Relaxed surfaces of Zn2Ga2O5 (Imm2)

Miller indices refer to the conventional cell with roughly a = 3.2 Å, b = 15.8 Å, c = 4.5 Å. A slab's termination, or an adsorbate's site, needn't be the most stable one. Unless it was free, the lattice is the bulk crystal's, which may come from another functional.

A (150) slab (10 Ga, 25 O and 10 Zn atoms), relaxed in r2SCAN:
45
Lattice="4.6775 0 0 -2.3388 11.1363 0 0 0 25.0722" pbc="T T F"
O 3.899 0.031 8.034
O -1.608 8.294 8.036
O 3.164 4.948 8.228
O 0.819 2.81 8.356
Ga 1.893 9.505 8.522
Zn 0.339 4.762 8.638
Ga 2.712 6.658 8.747
O 0.876 6.593 8.91
Ga 0.024 1.317 9.005
Zn 2.45 3.429 9.144
O 3.514 2.226 10.243
O 0.917 0.247 10.323
O 1.217 9.183 10.253
O 1.269 4.384 10.613
O -1.396 6.657 10.592
Zn 0.353 7.454 10.616
Zn 2.279 1.169 11.31
Ga 2.269 10.203 11.35
Zn -0.057 3.335 11.485
Ga 2.318 5.505 11.621
O 3.491 0.102 12.447
O -1.346 9.158 12.446
O 1.195 6.725 12.536
O 1.152 2.211 12.625
O 3.332 4.292 12.626
Ga 2.318 7.945 13.451
Zn -0.057 10.115 13.588
Ga 2.269 3.247 13.723
Zn -0.06 1.145 13.762
Zn 0.353 5.996 14.456
O -1.396 6.793 14.48
O 1.269 9.066 14.46
O 3.255 2.067 14.749
O 1.175 0.087 14.83
O 1.217 4.267 14.819
Zn 2.45 10.021 15.929
Ga 2.362 0.997 16.068
O 0.876 6.857 16.163
Ga 2.712 6.792 16.325
Zn 0.339 8.688 16.434
Ga 1.893 3.945 16.55
O 0.819 10.64 16.716
O -1.513 8.502 16.845
O 1.56 2.282 17.038
O 3.069 5.156 17.036
